Relaxed structures: amorphous SiO2/HfO2 with an oxide layer of 75% Sc and 25% Ce

Each slab has the added oxide between SiO2 below and HfO2 above. Learned potentials melted, quenched and relaxed it. DFT then relaxed only its middle, for up to 12 steps.

A slab (Ce2Hf24O109Sc6Si24), relaxed in r2SCAN:
165
Lattice="10.5 0 0 0 10.5 0 0 0 29" pbc="T T F"
O 6.931 1.698 5.23
O 6.355 4.455 5.459
O 7.755 9.486 5.454
O 8.863 3.273 5.579
O 6.727 7.056 5.729
O 9.401 7.14 5.817
Si 7.271 3.165 5.874
Si 6.895 0.259 6.031
O 5.298 10.439 6.033
O 0.881 2.665 6.067
O 4.234 6.1 6.144
Si 8.002 7.991 6.115
Si 5.842 5.8 6.274
O 1.516 6.285 6.282
O 3.029 1.208 6.651
Si 10.006 3.238 6.716
O 3.01 3.944 6.674
Si 10.464 6.344 6.823
Si 2.876 5.554 6.867
Si 2.219 2.569 6.986
Si 4.367 0.51 7.237
O 10.113 4.796 7.162
O 7.133 3.147 7.486
O 7.339 0.576 7.59
O 8.03 8.326 7.7
O 6.109 5.636 7.862
O 9.803 2.257 8.034
O 5.075 1.674 8.139
O 10.271 7.116 8.246
O 4.183 9.731 8.199
Si 6.678 1.872 8.357
O 2.779 5.827 8.467
O 1.797 2.549 8.565
Si 8.895 7.682 8.905
Si 0.378 2.842 9.246
Si 6.404 6.181 9.336
O 5.474 7.513 9.495
Si 4.618 8.921 9.544
O 0.537 4.441 9.554
O 7.969 6.536 9.552
Si 1.987 5.204 9.784
O 6.703 2.283 9.926
O 9.238 8.739 10.089
O 6.265 4.861 10.3
O 3.251 8.544 10.293
O 5.536 10.018 10.338
O 2.987 4.177 10.486
O 0.25 2.054 10.646
O 1.617 6.501 10.678
Si 7.019 3.553 10.932
O 8.605 3.355 11.124
O 8.777 0.552 11.197
Si 2.387 7.734 11.372
Si 8.725 9.464 11.43
Si 9.445 2.01 11.604
Sc 4.171 3.251 11.661
O 7.251 8.858 11.896
Si 5.919 9.909 11.918
O 1.294 8.747 11.985
O 6.24 3.402 12.365
O 3.215 7.144 12.62
O 6.467 0.686 12.72
O 4.667 9.344 12.71
O 9.435 9.033 12.85
O 6.538 6.207 12.929
O 3.619 1.96 12.978
O 3.961 4.676 13.014
O 9.501 2.086 13.199
O 9.368 6.336 13.371
Si 0.517 9.045 13.353
Si 3.137 5.927 13.656
Hf 7.704 7.473 13.818
O 1.572 5.56 13.944
Sc 7.61 1.748 14.035
O 0.913 10.445 13.963
Hf 5.81 4.822 14.147
Si 0.143 6.238 14.334
Si 3.341 2.409 14.512
O 0.67 7.851 14.489
Sc 4.803 10.203 14.458
O 1.817 2.926 14.75
O 6.395 8.797 14.797
O 4.194 6.18 14.882
O 4.63 3.22 15.12
O 7.305 3.564 15.059
O 3.301 0.963 15.297
O 6.292 0.835 15.365
O 8.897 0.756 15.401
Ce 0.431 1.431 15.403
O 6.901 6.209 15.426
O 8.777 8.369 15.666
O 10.032 5.722 15.758
O 3.968 9.157 16.049
Sc 5.215 7.53 16.139
Hf 7.505 9.874 16.339
Sc 6.047 2.495 16.649
Hf 8.202 5.003 16.555
O 1.152 9.985 16.741
Ce 0.066 8.123 16.919
Hf 3.06 0.135 17.153
O 6.092 4.346 17.454
O 6.276 8.738 17.473
O 4.609 1.556 17.642
O 1.742 1.876 17.596
O 8.74 3.429 17.636
O 1.602 7.005 17.625
O 7.377 0.966 17.691
O 4.923 6.695 17.964
O 8.66 6.051 18.179
O 8.97 9.317 18.371
O 3.916 9.888 18.891
O 3.123 4.524 19.173
Hf 5.302 5.127 19.163
Hf 5.189 8.314 19.214
Hf 1.718 2.879 19.257
O 0.451 4.53 19.32
Hf 8.258 0.486 19.397
Hf 1.762 6.158 19.418
Sc 8.566 7.567 19.434
Hf 5.132 0.959 19.488
Hf 8.894 3.993 19.506
O 10.05 2.111 19.846
O 6.565 9.88 19.78
O 7.02 4.494 19.872
O 10.482 7.259 19.922
O 6.896 1.936 19.977
O 3.39 1.96 19.997
O 6.668 7.142 19.972
O 3.438 7.247 19.974
O 1.599 0.625 21.587
O 5.102 0.626 21.587
O 8.597 0.619 21.584
O 1.594 5.874 21.585
O 5.1 5.876 21.582
O 8.603 5.869 21.583
O 8.599 3.145 21.779
O 1.6 3.15 21.776
O 5.099 3.152 21.773
O 1.6 8.4 21.776
O 5.099 8.402 21.774
O 8.601 8.396 21.776
Hf 3.349 2.035 22.068
Hf 6.848 2.032 22.069
Hf 10.35 2.031 22.068
Hf 3.348 7.286 22.066
Hf 6.848 7.283 22.064
Hf 10.349 7.28 22.069
Hf 1.599 4.618 23.167
Hf 5.099 4.619 23.164
Hf 8.599 4.617 23.167
Hf 1.6 9.867 23.169
Hf 5.1 9.868 23.167
Hf 8.599 9.866 23.167
O 3.35 0.659 23.539
O 6.85 0.659 23.543
O 10.347 0.657 23.539
O 3.348 5.91 23.535
O 6.849 5.91 23.535
O 10.347 5.907 23.544
O 3.35 3.469 23.593
O 6.846 3.469 23.594
O 10.351 3.466 23.594
O 3.35 8.718 23.595
O 6.848 8.717 23.59
O 10.35 8.716 23.595

A slab (Ce2Hf24O109Sc6Si24), relaxed in r2SCAN:
165
Lattice="10.5 0 0 0 10.5 0 0 0 29" pbc="T T F"
O 0.493 5.216 5.185
O 2.573 7.153 5.373
O 10.473 7.84 5.628
O 10.097 2.412 5.788
Si 1.056 6.641 5.81
O 5.292 7.533 5.892
O 3.752 9.564 5.925
O 7.954 8.522 6.038
Si 0.107 3.94 6.177
Si 3.743 7.962 6.225
O 7.368 5.939 6.252
O 5.491 1.182 6.391
Si 6.806 7.455 6.508
O 10.063 10.273 6.515
Si 9.496 8.738 6.58
O 2.925 1.389 6.664
Si 4.159 0.345 6.817
O 8.011 1.134 6.925
Si 9.605 1.288 6.897
O 1.523 3.655 6.881
O 6.892 3.44 7.045
O 9.396 4.462 7.114
Si 6.64 1.864 7.322
Si 7.82 4.749 7.278
O 1.114 6.364 7.402
Si 2.595 2.684 7.554
O 3.295 7.754 7.789
O 3.906 3.559 7.873
O 6.683 7.696 8.12
O 9.544 8.254 8.141
O 5.128 5.672 8.341
O 10.08 1.79 8.391
O 4.412 10.347 8.353
Si 2.109 6.927 8.534
O 7.615 5.301 8.796
O 6.284 1.548 8.888
O 2.072 2.208 8.991
Si 4.027 4.717 8.994
Si 6.416 6.373 9.004
O 2.731 5.627 9.255
O 1.265 7.911 9.489
Si 5.098 0.624 9.572
Si 0.544 2.443 9.565
Si 10.128 7.881 9.569
O 0.356 4.081 9.783
O 9.761 6.436 10.254
O 4.117 1.614 10.357
O 4.59 4.171 10.418
O 9.589 9.133 10.424
O 6.476 6.762 10.597
O 5.376 9.914 10.659
Si 0.163 5.213 10.944
O 0.286 1.763 10.975
Si 4.488 2.851 11.357
O 1.467 6.106 11.467
O 3.1 8.307 11.536
Si 4.458 9.166 11.831
Si 9.508 9.082 12.033
Si 6.828 7.279 12.104
O 5.779 2.307 12.165
Si 1.803 7.522 12.197
O 10.259 4.485 12.339
O 8.206 8.11 12.317
O 3.237 3.004 12.396
O 0.463 8.433 12.437
O 5.592 8.254 12.52
O 9.152 0.018 12.665
Sc 10.21 2.045 12.822
O 4.074 10.338 12.868
Ce 6.928 0.694 13.142
O 6.847 6.121 13.24
Hf 3.034 1.387 13.499
O 8.276 2.335 13.523
O 1.198 1.168 13.746
O 2.172 6.966 13.674
Sc 0.819 5.157 14.151
O 5.6 4.258 14.531
O 10.403 3.452 14.685
Si 6.099 5.791 14.656
O 6.357 10.18 14.726
O 4.912 6.783 15.034
O 9.94 6.211 15.089
O 4.032 1.662 15.186
Ce 8.41 3.693 15.182
Hf 3.04 7.215 15.483
O 2.17 5.337 15.772
O 7.222 5.639 15.867
O 3.421 9.127 15.853
O 6.865 2.224 15.996
Sc 5.009 3.201 16.033
Sc 4.813 10.447 16.012
O 0.993 8.193 16.138
Si 10.257 7.165 16.361
O 8.951 7.656 17.255
O 3.445 3.489 17.549
O 8.56 3.691 17.527
O 3.469 0.451 17.637
O 0.373 6.277 17.609
O 3.154 7.055 17.59
O 6.022 0.088 17.688
Sc 2.19 9.201 17.683
O 8.552 0.184 17.753
O 0.892 0.312 17.78
O 0.873 3.526 17.823
O 5.984 3.825 17.771
Hf 2.128 5.216 17.891
O 6.167 7.215 17.884
Hf 7.419 1.841 17.993
Hf 7.228 5.466 18.004
Sc 7.429 8.967 18.144
Hf 2.116 1.907 18.222
Hf 9.982 0.138 19.231
Hf 9.955 3.745 19.236
Hf 4.647 7.221 19.239
Hf 4.722 0.152 19.307
Hf 4.689 3.678 19.343
O 8.773 5.537 19.308
Hf 10.034 7.216 19.302
O 3.588 8.959 19.254
O 8.889 1.998 19.431
O 3.577 5.372 19.39
O 0.867 8.806 19.508
O 6.134 1.911 19.629
O 8.822 8.865 19.572
O 3.558 1.949 19.669
O 6.088 5.388 19.74
O 0.85 1.894 19.797
O 0.88 5.379 19.758
O 6.066 8.973 19.761
O 4.96 0.163 21.39
O 10.211 0.16 21.386
O 4.96 3.666 21.392
O 10.212 3.661 21.382
O 4.96 7.163 21.393
O 10.209 7.16 21.383
O 2.24 0.159 21.59
O 7.49 0.159 21.576
O 2.241 3.658 21.587
O 7.49 3.659 21.578
O 2.24 7.161 21.588
O 7.487 7.157 21.584
Hf 1.127 1.909 21.872
Hf 6.375 1.909 21.868
Hf 1.128 5.409 21.868
Hf 6.373 5.407 21.875
Hf 1.127 8.908 21.871
Hf 6.375 8.909 21.87
Hf 3.714 0.159 22.978
Hf 8.961 0.157 22.968
Hf 3.713 3.659 22.979
Hf 8.963 3.656 22.967
Hf 3.713 7.159 22.98
Hf 8.964 7.155 22.969
O 5.01 1.912 23.344
O 10.258 1.912 23.342
O 10.259 5.406 23.339
O 5.012 8.912 23.349
O 10.259 8.905 23.343
O 2.568 1.909 23.404
O 7.817 1.907 23.391
O 2.567 5.41 23.399
O 5.01 5.41 23.354
O 7.818 5.405 23.397
O 2.569 8.91 23.403
O 7.818 8.91 23.392

A slab (Ce2Hf24O109Sc6Si24), relaxed in r2SCAN:
165
Lattice="10.5 0 0 0 10.5 0 0 0 29" pbc="T T F"
O 1.396 0.926 5.308
O 4.021 1.155 5.349
O 2.792 8.955 5.354
O 6.609 2.054 5.503
O 0.823 3.657 5.613
Si 2.76 0.124 5.768
O 9.337 1.757 5.755
O 4.261 6.503 5.805
O 4.731 3.863 5.878
Si 0.438 2.083 5.998
Si 5.057 2.26 6.036
O 1.676 6.366 6.202
Si 2.963 7.455 6.185
O 9.622 5.495 6.414
Si 7.914 2.068 6.508
Si 0.707 5.04 6.551
Si 5.08 5.308 6.603
O 6.716 5.609 6.615
O 8.079 3.522 7.212
Si 8.201 5.135 7.184
O 2.84 0.066 7.387
O 0.707 1.94 7.58
O 5.08 1.998 7.649
O 7.493 1.018 7.699
O 3.342 8.028 7.662
O 5.368 9.921 7.962
O 1.086 4.467 8.064
O 4.499 5.243 8.132
Si 3.788 9.513 8.155
Si 6.01 0.874 8.378
O 8.447 5.785 8.642
Si 0.792 3.009 8.783
O 9.831 3.422 9.4
O 3.219 9.642 9.636
Si 4.245 5.574 9.702
Si 8.809 4.592 9.804
O 6.048 0.757 9.983
O 7.437 3.738 9.997
O 1.636 2.617 10.094
O 3.658 7.018 10.072
O 3.351 4.392 10.291
O 5.62 5.509 10.59
Si 3.55 8.502 10.709
Si 6.328 4.14 11.059
Si 2.447 3.454 11.249
O 5.012 8.981 11.206
Si 6.092 10.199 11.226
O 9.145 5.145 11.315
O 7.583 9.558 11.28
O 5.37 2.939 11.38
O 2.26 8.47 11.665
O 1.652 4.568 12.175
O 3.079 2.435 12.341
O 9.475 7.825 12.317
Si 8.017 8.464 12.4
O 5.828 0.486 12.618
O 6.963 4.497 12.569
O 6.784 7.438 12.575
Si 8.626 4.756 12.812
Ce 4.986 2.243 13.322
Si 2.122 8.465 13.264
O 9.246 3.347 13.354
Si 2.152 5.255 13.557
Sc 5.84 6.182 13.59
O 1.753 6.87 13.631
O 3.48 9.195 13.717
O 3.777 5.084 13.794
O 8.181 9.149 13.919
O 8.627 5.846 13.998
O 0.882 9.226 13.989
Sc 9.889 7.812 14.27
O 7.462 1.947 14.725
Si 8.992 2.542 14.764
O 1.264 4.586 14.779
O 4.69 7.146 14.936
O 9.853 1.203 15.167
O 4.837 0.638 15.288
O 6.316 5.241 15.419
O 4.221 3.167 15.511
Hf 4.317 9.042 15.477
Ce 7.829 10.398 15.635
Sc 0.938 10.333 15.809
O 10.182 6.386 15.925
O 9.2 3.612 15.992
Hf 4.319 5.379 15.985
O 2.389 1.279 16.114
Si 3.928 1.687 16.135
Sc 8.204 5.483 16.082
O 6.29 8.918 16.112
O 9.663 9.064 16.091
Si 0.97 5.436 16.166
O 2.485 8.865 16.211
O 2.457 6.004 16.445
O 0.686 4.628 17.616
O 4.395 1.831 17.716
O 4.511 7.06 17.671
O 7.907 7.087 17.662
O 7.8 1.868 17.792
O 4.423 4.411 17.856
O 7.782 4.477 17.902
O 4.412 9.599 17.864
O 0.82 9.867 17.895
O 0.743 2.12 18.035
O 7.864 9.691 17.959
Hf 9.478 3.079 18.128
O 0.85 7.339 18.097
Hf 6.176 8.354 18.131
Hf 9.628 8.409 18.133
Hf 2.613 8.331 18.178
Sc 2.521 3.036 18.277
Sc 6.125 3.086 18.286
Hf 4.351 0.438 19.418
Hf 4.419 5.737 19.408
Hf 0.85 5.8 19.44
Hf 7.855 5.781 19.445
Hf 7.798 0.547 19.457
Hf 0.795 0.611 19.459
O 2.653 1.582 19.62
O 2.711 6.819 19.61
O 6.142 6.888 19.614
O 9.541 6.88 19.647
O 6.033 1.613 19.665
O 9.489 1.651 19.686
O 2.498 4.332 19.806
O 9.639 4.336 19.79
O 2.617 9.561 19.841
O 6.09 9.567 19.849
O 6.096 4.346 19.891
O 9.615 9.598 19.85
O 0.839 0.217 21.531
O 4.349 0.217 21.533
O 7.839 0.218 21.534
O 0.843 5.468 21.53
O 4.347 5.466 21.532
O 7.841 5.468 21.532
O 0.843 2.937 21.72
O 4.345 2.936 21.722
O 7.848 2.938 21.724
O 0.839 8.188 21.734
O 4.343 8.188 21.731
O 7.837 8.187 21.733
Hf 2.595 4.051 22.009
Hf 6.096 4.054 22.009
Hf 9.595 4.052 22.01
Hf 2.591 9.299 22.015
Hf 6.091 9.304 22.02
Hf 9.588 9.3 22.017
Hf 0.841 1.465 23.114
Hf 4.343 1.465 23.116
Hf 7.843 1.466 23.117
Hf 0.84 6.711 23.12
Hf 4.341 6.712 23.12
Hf 7.838 6.712 23.121
O 2.591 0.165 23.487
O 6.092 0.169 23.496
O 9.588 0.166 23.49
O 2.592 2.607 23.533
O 6.094 2.612 23.535
O 9.596 2.61 23.54
O 2.591 5.412 23.486
O 6.092 5.414 23.491
O 9.592 5.414 23.488
O 2.591 7.855 23.543
O 6.088 7.859 23.549
O 9.587 7.856 23.544

A slab (Ce2Hf24O109Sc6Si24), relaxed in r2SCAN:
165
Lattice="10.5 0 0 0 10.5 0 0 0 29" pbc="T T F"
O 1.267 0.123 5.332
O 0.49 7.967 5.436
O 6.557 0.323 5.526
O 2.345 2.781 5.503
O 3.813 0.568 5.643
O 9.202 10.196 5.572
O 9.549 5.747 5.824
O 5.148 8.707 5.933
Si 0.176 9.542 5.904
Si 2.338 1.19 5.961
O 1.743 5.409 5.989
O 7.135 4.186 6.15
O 4.388 4.452 6.217
Si 0.481 6.482 6.222
O 7.004 6.656 6.245
Si 5.132 10.328 6.189
Si 2.765 4.144 6.359
Si 8.097 5.47 6.525
Si 7.849 10.387 6.457
Si 6.256 7.944 6.864
Si 5.749 4.013 7.04
O 7.51 8.94 7.128
O 1.971 1.234 7.545
O 0.181 9.492 7.518
O 5.652 2.505 7.594
O 7.8 0.941 7.718
O 5.297 0.058 7.814
O 0.517 6.892 7.796
O 2.685 3.723 7.929
O 8.501 5.274 8.101
O 5.387 7.601 8.194
Si 6.307 1.23 8.366
O 5.978 4.854 8.431
Si 0.326 8.301 8.586
Si 2.272 2.344 8.674
Si 7.367 5.172 9.227
O 9.499 8.22 9.531
O 1.619 8.589 9.528
O 0.939 2.597 9.559
O 3.392 1.847 9.703
Si 5.75 7.461 9.778
O 7.127 6.589 9.936
O 6.376 1.417 9.963
O 7.92 4.037 10.217
O 6.101 8.951 10.34
O 4.74 6.803 10.877
Si 0.675 2.886 11.118
Si 1.736 8.986 11.121
Si 3.151 1.318 11.213
Si 9.539 8.247 11.16
O 2.733 10.285 11.238
O 9.658 2.369 11.426
O 0.723 4.458 11.471
O 0.178 9.344 11.529
Si 6.122 1.5 11.563
Si 8.397 3.38 11.592
O 9.916 6.756 11.666
O 4.555 1.703 11.913
O 8.179 8.649 11.916
Si 6.645 9.111 11.859
O 1.92 2.165 11.954
O 2.247 7.817 12.039
O 7.066 2.674 12.201
O 6.581 0.153 12.307
Si 10.352 5.43 12.447
Si 5.086 6.703 12.507
O 8.927 4.532 12.647
O 6.271 5.679 12.812
O 5.668 8.274 12.867
O 3.857 6.411 13.523
O 0.654 5.755 13.792
Sc 1.925 7.574 13.984
O 1.356 9.475 14.132
Sc 7.339 4.722 14.218
O 4.295 1.612 14.683
O 0.121 2.772 14.698
Ce 2.3 2.29 14.811
O 7.875 2.731 15.027
O 5.703 4.242 15.328
O 8.62 5.541 15.328
Sc 4.338 5.77 15.43
O 5.856 7.249 15.537
Si 9.356 2.286 15.586
O 0.357 7.658 15.626
Ce 5.239 9.082 15.581
Hf 5.787 2.288 15.827
O 2.834 4.192 15.768
Sc 10.46 5.78 15.807
O 3.163 7.582 15.767
Hf 0.445 9.677 15.816
O 6.494 0.363 15.931
O 9.406 0.662 15.859
O 1.955 0.615 16.028
O 9.545 2.971 17.096
O 4.327 2.325 17.37
O 9.262 9.101 17.479
O 4.042 9.389 17.521
Sc 7.929 0.253 17.551
O 6.942 2.434 17.647
O 1.503 5.794 17.583
O 4.082 5.823 17.553
O 6.68 9.014 17.623
O 9.383 5.888 17.705
O 1.432 9.263 17.665
O 1.684 2.421 17.784
O 6.856 5.807 17.793
Hf 2.825 7.581 17.824
Hf 2.855 4.092 17.891
Sc 2.771 0.598 17.971
Hf 8.108 4.175 18.029
Hf 8.078 7.504 18.108
O 9.544 0.701 18.911
Hf 0.209 2.341 19.141
Hf 5.499 2.268 19.169
Hf 5.402 5.814 19.192
Hf 0.255 5.859 19.237
Hf 0.081 9.383 19.187
Hf 5.379 9.372 19.198
O 4.318 4.02 19.332
O 4.272 7.586 19.307
O 4.275 0.625 19.394
O 9.529 4.029 19.443
O 6.809 0.491 19.502
O 9.5 7.615 19.547
O 1.479 0.549 19.641
O 1.584 4.179 19.628
O 1.557 7.546 19.583
O 6.828 4.048 19.659
O 6.796 7.561 19.694
O 0.409 2.321 21.299
O 5.656 2.327 21.304
O 0.401 5.825 21.303
O 5.653 5.821 21.289
O 0.402 9.315 21.305
O 5.656 9.316 21.297
O 2.933 2.319 21.498
O 8.182 2.323 21.492
O 2.927 5.821 21.491
O 8.18 5.823 21.502
O 2.93 9.319 21.492
O 8.181 9.324 21.505
Hf 1.818 0.569 21.784
Hf 7.069 0.573 21.788
Hf 1.817 4.07 21.782
Hf 7.066 4.073 21.783
Hf 1.812 7.57 21.786
Hf 7.068 7.572 21.783
Hf 4.402 2.32 22.887
Hf 9.653 2.323 22.881
Hf 4.403 5.82 22.874
Hf 9.651 5.822 22.89
Hf 4.402 9.317 22.88
Hf 9.654 9.321 22.892
O 0.446 0.572 23.254
O 3.255 0.568 23.311
O 5.695 0.57 23.255
O 8.507 0.579 23.316
O 0.446 4.074 23.254
O 3.255 4.072 23.308
O 5.696 4.077 23.255
O 8.504 4.071 23.311
O 0.445 7.572 23.264
O 3.255 7.57 23.307
O 5.695 7.567 23.25
O 8.503 7.573 23.317

A slab (Ce2Hf24O109Sc6Si24), relaxed in r2SCAN:
165
Lattice="10.5 0 0 0 10.5 0 0 0 29" pbc="T T F"
O 7.506 3.908 5.201
O 5.923 6.235 5.391
O 10.264 2.8 5.479
Si 8.931 3.667 5.988
O 4.933 3.802 6.035
Si 6.281 4.722 5.963
O 3.517 6.931 6.02
O 5.306 8.948 6.033
O 1.143 0.468 6.109
O 2.437 2.69 6.115
O 4.754 1.205 6.327
O 9.44 5.187 6.298
Si 5.055 7.336 6.257
Si 0.943 2.064 6.394
O 1.452 8.335 6.515
Si 3.985 2.627 6.664
O 1.377 5.684 6.84
Si 2.263 7.018 7.023
Si 4.836 10.209 6.992
Si 1.723 9.815 7.094
O 8.547 2.899 7.37
O 3.308 9.922 7.419
O 6.855 5.044 7.452
Si 10.419 5.594 7.519
O 5.298 7.05 7.844
O 0.447 2.175 7.964
O 3.798 2.827 8.268
O 10.167 6.987 8.295
O 5.816 10.239 8.297
Si 6.586 6.3 8.436
Si 9.658 3 8.549
O 7.691 7.498 8.501
O 1.031 9.946 8.516
O 2.628 7.058 8.604
O 10.247 4.505 8.701
Si 9.052 7.549 9.314
O 9.318 9.129 9.557
Si 5.782 0.309 9.811
O 6.762 1.6 9.854
Si 3.9 2.549 9.869
O 6.326 5.767 9.868
Si 0.346 9.534 9.898
O 9.158 2.477 9.995
O 4.306 0.968 10.126
Si 2.305 7.148 10.17
O 0.993 8.085 10.441
O 2.471 2.959 10.605
O 4.879 3.535 10.658
O 2.169 5.614 10.659
O 9.093 6.711 10.68
Si 7.817 2.226 10.9
O 6.253 9.637 10.863
O 0.367 0.022 11.14
O 3.333 7.818 11.277
Sc 5.899 4.963 11.447
Si 2.357 4.277 11.537
O 7.484 3.632 11.692
O 7.918 1.137 12.094
Si 6.923 8.767 12.077
O 6.527 7.175 12.151
Sc 9.741 7.229 12.382
O 8.543 8.964 12.359
O 0.99 4.238 12.46
Sc 9.642 0.395 12.62
O 3.426 4.49 12.796
Si 2.792 8.186 12.782
O 1.497 1.714 13.009
O 2.72 9.789 12.977
O 1.359 7.408 13.147
O 9.58 2.738 13.41
O 9.113 5.696 13.397
O 4.18 1.503 13.454
Si 0.65 3.019 13.494
O 6.163 9.169 13.494
Si 2.708 0.785 13.597
O 6.076 4.905 13.553
Hf 8.061 4.142 13.68
O 3.745 7.408 13.88
Sc 5.821 7.031 14.025
Sc 4.692 3.478 14.177
Sc 5.958 0.47 14.262
O 10.123 0.382 14.572
O 6.5 2.489 14.586
Ce 2.184 5.767 14.592
O 1.159 3.588 14.956
O 2.384 0.738 15.185
O 9.29 8.571 15.243
O 3.983 5 15.436
O 7.096 6.561 15.411
O 7.711 0.337 15.6
Si 9.195 10.155 15.631
O 4.839 0.086 15.806
O 8.469 4.036 15.77
O 0.425 5.996 15.989
Si 3.589 0.99 16.233
O 3.978 2.59 16.198
Hf 7.306 2.25 16.477
Hf 10.383 7.785 16.646
O 1.746 8.568 16.62
Ce 0.111 3.779 16.997
Hf 7.476 5.59 16.979
O 6.324 3.854 17.21
O 9.782 10.063 17.247
Hf 4.324 4.271 17.44
O 9.049 2.095 17.489
O 2.881 0.54 17.671
O 2.401 5.103 17.653
O 5.542 6.095 17.661
O 8.726 7.223 17.715
O 6.208 1.296 17.821
O 9.241 4.806 18.144
Hf 2.149 9.171 18.393
O 0.757 2.325 18.718
O 0.681 7.639 18.808
Hf 9.692 0.818 18.875
O 3.776 3.006 18.91
O 6.109 8.781 18.857
O 3.48 7.863 18.997
Hf 5.997 0.16 19.299
Hf 2.335 6.177 19.309
Hf 2.56 1.666 19.422
Hf 9.454 6.385 19.391
Hf 5.616 6.981 19.398
O 0.918 10.413 19.671
O 7.962 0.215 19.834
O 7.488 5.96 19.757
O 4.025 0.163 19.914
O 0.625 5.288 19.92
O 4.163 5.484 19.859
O 2.42 1.393 21.516
O 5.921 1.397 21.516
O 9.421 1.392 21.517
O 2.419 6.641 21.5
O 5.916 6.644 21.499
O 9.423 6.641 21.503
O 2.42 4.111 21.701
O 5.921 4.116 21.703
O 9.424 4.111 21.699
O 2.419 9.366 21.707
O 5.921 9.369 21.711
O 9.419 9.365 21.707
Hf 0.672 5.228 21.982
Hf 4.17 5.227 21.982
Hf 7.673 5.227 21.98
Hf 0.67 10.48 21.999
Hf 4.17 10.48 21.998
Hf 7.671 10.481 22
Hf 2.421 2.643 23.098
Hf 5.922 2.645 23.098
Hf 9.422 2.645 23.098
Hf 2.419 7.886 23.089
Hf 5.919 7.887 23.089
Hf 9.42 7.889 23.09
O 0.673 1.346 23.475
O 4.171 1.345 23.474
O 7.671 1.348 23.475
O 0.67 3.79 23.517
O 4.169 3.788 23.514
O 7.674 3.79 23.513
O 0.673 6.591 23.459
O 4.168 6.59 23.457
O 7.668 6.593 23.453
O 0.668 9.033 23.52
O 4.168 9.031 23.518
O 7.671 9.033 23.522
